Relaxed structures: F-43m AlP(110) on R-3m B6As(10-11)

4 cells of AlP(110) on 3 of B6As(10-11), with [001] along [1-10-1]; the film is strained by −2.8% and −2.8% in the plane and +1.9% along its normal. The learned potential PET-MAD placed the film on the substrate, for up to three pairs of terminations. DFT then relaxed up to 6 Å on each side of the interface, with the rest of the substrate held and the rest of the film rigid, and the same atoms of each slab alone.

The interface (40 Al, 24 As, 144 B and 40 P atoms), relaxed in r2SCAN+rVV10:
248
Lattice="5.3108 0 0 0.0081 15.0183 0 0 0 51.2" pbc="T T F"
As 0.724 4.26 6.609
As 2.497 9.266 6.609
As 4.27 14.273 6.609
B 3.371 2.381 7.472
B 5.144 7.388 7.472
B 1.606 12.394 7.472
B 2.011 1.417 7.556
B 3.784 6.424 7.556
B 0.246 11.43 7.556
B 3.516 0.684 7.887
B 1.818 3.082 7.886
B 5.289 5.69 7.887
B 3.591 8.088 7.886
B 1.752 10.696 7.887
B 0.053 13.094 7.886
B 1.996 0.242 8.841
B 0.895 1.801 8.84
B 4.489 1.945 8.756
B 3.328 3.584 8.756
B 3.769 5.248 8.841
B 2.668 6.807 8.84
B 0.951 6.951 8.756
B 5.101 8.59 8.756
B 0.232 10.254 8.841
B 4.441 11.813 8.84
B 2.724 11.957 8.756
B 1.563 13.596 8.756
B 3.495 0.757 9.655
B 1.877 3.042 9.655
B 5.268 5.763 9.655
B 3.65 8.048 9.655
B 1.731 10.769 9.655
B 0.112 13.054 9.655
B 3.435 2.43 10.116
B 5.208 7.436 10.116
B 1.67 12.442 10.116
B 1.99 1.407 10.34
B 3.763 6.413 10.34
B 0.225 11.419 10.34
As 0.897 4.388 10.742
As 2.67 9.394 10.742
As 4.443 14.4 10.742
As 4.429 3.13 11.699
As 0.891 8.136 11.699
As 2.664 13.142 11.699
B 1.575 1.113 12.06
B 3.348 6.12 12.06
B 5.121 11.126 12.06
B 0.111 0.078 12.313
B 1.884 5.085 12.313
B 3.657 10.091 12.313
B 0.074 1.746 12.771
B 3.443 4.493 12.771
B 1.847 6.752 12.771
B 5.216 9.499 12.771
B 3.62 11.758 12.771
B 1.678 14.505 12.771
B 2.671 0.725 13.561
B 1.575 2.276 13.561
B 4.444 5.731 13.561
B 3.348 7.282 13.561
B 0.907 10.737 13.561
B 5.121 12.288 13.561
B 4.42 0.533 13.71
B 1.979 3.989 13.71
B 0.883 5.54 13.71
B 3.752 8.995 13.71
B 2.656 10.546 13.71
B 0.214 14.001 13.71
B 0.111 1.772 14.5
B 3.48 4.519 14.5
B 1.884 6.778 14.5
B 5.253 9.525 14.5
B 3.657 11.784 14.5
B 1.715 14.531 14.5
B 1.67 1.18 14.958
B 3.443 6.186 14.958
B 5.216 11.193 14.958
B 0.206 0.145 15.211
B 1.979 5.152 15.211
B 3.752 10.158 15.211
As 4.436 3.135 15.572
As 0.898 8.141 15.572
As 2.671 13.147 15.572
As 2.656 1.877 16.546
As 4.429 6.883 16.546
As 0.891 11.889 16.546
B 1.575 4.867 16.906
B 3.348 9.873 16.906
B 5.121 14.879 16.906
B 0.111 3.832 17.16
B 1.884 8.838 17.16
B 3.657 13.844 17.16
B 3.612 0.493 17.618
B 1.67 3.24 17.618
B 0.074 5.499 17.618
B 3.443 8.246 17.618
B 1.847 10.505 17.618
B 5.216 13.252 17.618
B 5.113 1.023 18.408
B 2.671 4.478 18.408
B 1.575 6.029 18.408
B 4.444 9.484 18.408
B 3.348 11.035 18.408
B 0.907 14.491 18.408
B 0.206 2.736 18.556
B 4.42 4.287 18.556
B 1.979 7.742 18.556
B 0.883 9.293 18.556
B 3.752 12.748 18.556
B 2.656 14.299 18.556
B 3.649 0.519 19.346
B 1.707 3.266 19.346
B 0.111 5.525 19.346
B 3.48 8.272 19.346
B 1.884 10.531 19.346
B 5.253 13.278 19.346
B 1.67 4.934 19.804
B 3.443 9.94 19.804
B 5.216 14.946 19.804
B 0.206 3.899 20.058
B 1.979 8.905 20.058
B 3.752 13.911 20.058
As 2.653 1.881 20.399
As 4.441 6.885 20.404
As 0.902 11.897 20.424
As 0.886 0.625 21.389
As 2.664 5.635 21.383
As 4.429 10.638 21.391
B 5.08 3.616 21.768
B 1.576 8.624 21.755
B 3.365 13.612 21.759
B 3.618 2.584 21.977
B 0.123 7.57 21.979
B 1.898 12.591 22.016
B 5.176 1.983 22.443
B 0.07 9.246 22.444
B 3.576 4.248 22.478
B 1.681 6.988 22.453
B 3.458 11.992 22.491
B 1.875 14.265 22.464
B 2.664 8.241 23.249
B 3.385 14.767 23.247
B 3.721 1.446 23.327
B 2.569 3.038 23.346
B 0.823 3.214 23.287
B 5.079 4.742 23.323
B 4.415 8.029 23.339
B 1.545 9.797 23.289
B 4.47 13.237 23.291
B 0.226 6.453 23.38
B 1.978 11.507 23.418
B 0.908 13.074 23.409
B 5.18 1.973 24.169
B 3.568 4.237 24.226
B 1.748 7.015 24.183
B 0.044 9.254 24.169
B 3.49 12.032 24.232
B 1.951 14.337 24.186
B 3.594 2.566 24.748
B 5.096 3.596 24.749
B 1.634 8.667 24.674
B 3.523 13.719 24.738
B 0.205 7.64 24.759
B 2.014 12.719 24.84
As 0.932 0.681 25.271
As 2.906 5.797 25.347
As 4.27 10.522 25.332
P 2.444 2 26.333
P 2.454 9.339 26.315
Al 4.823 14.167 26.435
Al 4.91 6.797 26.524
Al 0.629 3.585 26.646
P 1.458 12.798 26.728
P 1.561 5.599 27.15
Al 0.595 10.753 27.052
Al 3.088 1.511 28.589
P 4.503 3.363 28.613
Al 2.931 12.766 28.631
Al 3.049 8.937 28.659
P 4.344 14.603 28.69
P 4.395 7.113 28.783
P 4.358 10.85 28.807
Al 3.068 5.218 28.869
P 1.76 1.471 30.589
P 1.736 8.999 30.63
Al 0.37 14.613 30.639
Al 0.347 3.313 30.66
P 1.711 5.189 30.749
Al 0.408 7.108 30.701
Al 0.354 10.863 30.72
P 1.729 12.725 30.66
Al 3.016 1.467 32.643
P 4.384 3.345 32.643
Al 3.018 5.221 32.643
P 4.386 7.1 32.643
Al 3.02 8.976 32.643
P 4.388 10.854 32.643
Al 3.022 12.73 32.643
P 4.39 14.609 32.643
P 1.728 1.468 34.61
Al 0.362 3.344 34.61
P 1.73 5.222 34.61
Al 0.364 7.099 34.61
P 1.732 8.977 34.61
Al 0.366 10.853 34.61
P 1.734 12.732 34.61
Al 0.368 14.608 34.61
Al 3.016 1.467 36.578
P 4.384 3.345 36.578
Al 3.018 5.221 36.578
P 4.386 7.1 36.578
Al 3.02 8.976 36.578
P 4.388 10.854 36.578
Al 3.022 12.73 36.578
P 4.39 14.609 36.578
P 1.728 1.468 38.545
Al 0.362 3.344 38.545
P 1.73 5.222 38.545
Al 0.364 7.099 38.545
P 1.732 8.977 38.545
Al 0.366 10.853 38.545
P 1.734 12.732 38.545
Al 0.368 14.608 38.545
Al 3.036 1.469 40.482
P 4.411 3.347 40.532
Al 3.038 5.224 40.482
P 4.413 7.101 40.532
Al 3.04 8.978 40.482
P 4.415 10.856 40.532
Al 3.042 12.733 40.482
P 4.417 14.61 40.532
P 1.73 1.467 42.445
P 1.732 5.222 42.445
P 1.734 8.976 42.445
P 1.736 12.731 42.445
Al 0.357 3.344 42.562
Al 0.359 7.098 42.562
Al 0.361 10.853 42.562
Al 0.364 14.608 42.562
Al 3.431 1.469 44.011
Al 3.433 5.223 44.011
Al 3.435 8.978 44.011
Al 3.437 12.732 44.011
P 4.558 3.345 44.647
P 4.56 7.1 44.647
P 4.562 10.854 44.647
P 4.564 14.609 44.647

The strained slab of F-43m AlP(110) alone (40 Al and 40 P atoms), relaxed in r2SCAN+rVV10:
80
Lattice="5.3108 0 0 0.0081 15.0183 0 0 0 32" pbc="T T F"
P 1.908 1.475 6.921
P 1.91 5.229 6.921
P 1.912 8.984 6.921
P 1.914 12.738 6.921
Al 0.768 3.352 7.551
Al 0.77 7.107 7.551
Al 0.772 10.862 7.551
Al 0.774 14.616 7.551
Al 3.01 1.474 9.01
Al 3.012 5.229 9.01
Al 3.014 8.983 9.01
Al 3.016 12.738 9.01
P 4.39 3.351 9.134
P 4.392 7.105 9.134
P 4.394 10.86 9.134
P 4.396 14.614 9.134
P 1.767 1.473 11.05
P 1.769 5.227 11.05
P 1.771 8.982 11.05
P 1.773 12.736 11.05
Al 0.387 3.35 11.101
Al 0.388 7.105 11.101
Al 0.39 10.86 11.101
Al 0.393 14.614 11.101
Al 3.027 1.47 13.048
P 4.395 3.348 13.047
Al 3.029 5.224 13.048
P 4.396 7.103 13.047
Al 3.031 8.979 13.048
P 4.399 10.857 13.047
Al 3.033 12.734 13.048
P 4.401 14.612 13.047
P 1.738 1.471 15.015
Al 0.372 3.347 15.015
P 1.74 5.226 15.015
Al 0.374 7.102 15.015
P 1.742 8.98 15.015
Al 0.376 10.856 15.015
P 1.744 12.735 15.015
Al 0.378 14.611 15.015
Al 3.027 1.47 16.983
P 4.395 3.348 16.983
Al 3.029 5.224 16.983
P 4.396 7.103 16.983
Al 3.031 8.979 16.983
P 4.399 10.857 16.983
Al 3.033 12.734 16.983
P 4.401 14.612 16.983
P 1.738 1.471 18.95
Al 0.372 3.347 18.95
P 1.74 5.226 18.95
Al 0.374 7.102 18.95
P 1.742 8.98 18.95
Al 0.376 10.856 18.95
P 1.744 12.735 18.95
Al 0.378 14.611 18.95
Al 3.046 1.472 20.887
P 4.421 3.35 20.937
Al 3.048 5.227 20.887
P 4.423 7.104 20.937
Al 3.05 8.981 20.887
P 4.426 10.859 20.937
Al 3.052 12.736 20.887
P 4.428 14.613 20.937
P 1.74 1.47 22.85
P 1.742 5.225 22.85
P 1.744 8.98 22.85
P 1.746 12.734 22.85
Al 0.368 3.347 22.967
Al 0.37 7.102 22.967
Al 0.372 10.856 22.967
Al 0.374 14.611 22.967
Al 3.441 1.472 24.416
Al 3.443 5.226 24.416
Al 3.445 8.981 24.416
Al 3.447 12.736 24.416
P 4.568 3.348 25.052
P 4.57 7.103 25.052
P 4.572 10.857 25.052
P 4.574 14.612 25.052
